Relaxed surfaces of TlBO3 (R-3c)

Miller indices refer to the conventional cell with roughly a = 4.9 Å, c = 16.2 Å. A slab's termination, or an adsorbate's site, needn't be the most stable one. Unless it was free, the lattice is the bulk crystal's, which may come from another functional.

A (10-14) slab (8 B, 24 O and 8 Tl atoms), relaxed in r2SCAN:
40
Lattice="4.9503 0 0 0 7.8398 0 0 0 24.8304" pbc="T T F"
O 0.769 3.333 7.141
O 4.181 7.253 7.141
B 4.851 0.332 7.882
O 1.284 0.367 7.865
B 0.099 4.252 7.882
O 3.666 4.286 7.865
Tl 2.429 2.369 8.024
Tl 2.521 6.288 8.024
O 4.187 1.26 8.705
O 0.764 5.179 8.705
O 1.76 2.639 10.178
O 3.191 6.559 10.178
Tl 4.918 1.54 10.898
O 3.833 3.52 10.918
Tl 0.032 5.46 10.898
O 1.117 7.44 10.918
B 2.455 3.526 10.966
B 2.496 7.446 10.966
O 3.155 0.503 11.769
O 1.796 4.422 11.769
O 0.68 1.88 13.061
O 4.271 5.8 13.061
Tl 2.443 0.842 13.933
B 0.02 2.777 13.864
O 3.592 2.782 13.912
Tl 2.508 4.762 13.933
O 1.358 6.702 13.912
B 4.93 6.697 13.864
O 0.715 3.663 14.652
O 4.235 7.583 14.652
O 1.712 1.123 16.125
O 3.239 5.043 16.125
Tl 4.904 0.014 16.806
Tl 0.046 3.934 16.806
B 2.376 2.05 16.949
B 2.574 5.97 16.949
O 3.759 2.016 16.965
O 1.191 5.936 16.965
O 1.706 2.969 17.689
O 3.244 6.889 17.689

A (10-14) slab (12 B, 36 O and 12 Tl atoms), relaxed in r2SCAN with the first 20 atoms held:
60
Lattice="4.9503 0 0 0 7.8398 0 0 0 30.6984" pbc="T T F"
O 0.687 1.887 13.068
O 4.263 5.807 13.068
Tl 2.475 0.794 13.882
B 0 2.754 13.882
O 3.577 2.754 13.882
Tl 2.475 4.714 13.882
B 0 6.674 13.882
O 1.374 6.674 13.882
O 0.687 3.621 14.696
O 4.263 7.541 14.696
O 1.788 1.093 16.002
O 3.162 5.013 16.002
Tl 0 0 16.816
B 2.475 1.96 16.816
O 3.849 1.96 16.816
Tl 0 3.92 16.816
O 1.102 5.88 16.816
B 2.475 5.88 16.816
O 1.788 2.827 17.63
O 3.162 6.747 17.63
O 0.773 3.333 7.139
O 4.178 7.253 7.139
B 4.85 0.329 7.88
O 1.284 0.362 7.856
B 0.1 4.249 7.88
O 3.667 4.282 7.856
Tl 2.436 2.36 8.008
Tl 2.515 6.28 8.008
O 4.19 1.257 8.707
O 0.761 5.177 8.707
O 1.773 2.631 10.162
O 3.177 6.551 10.162
Tl 4.93 1.559 10.905
B 2.461 3.523 10.945
O 3.838 3.531 10.904
Tl 0.02 5.479 10.905
B 2.489 7.443 10.945
O 1.112 7.451 10.904
O 3.162 0.495 11.745
O 1.789 4.415 11.745
O 0.687 0.299 18.953
O 4.264 4.219 18.953
B 0.014 1.191 19.754
O 3.588 1.183 19.794
Tl 2.496 3.155 19.793
O 1.363 5.103 19.794
B 4.936 5.111 19.754
Tl 2.455 7.075 19.793
O 0.702 2.083 20.536
O 4.249 6.003 20.536
O 3.236 3.457 21.992
O 1.714 7.377 21.992
Tl 0.039 2.354 22.691
Tl 4.911 6.274 22.691
O 3.759 0.432 22.842
B 2.375 0.465 22.818
O 1.191 4.352 22.842
B 2.575 4.385 22.818
O 1.702 1.381 23.56
O 3.248 5.301 23.56
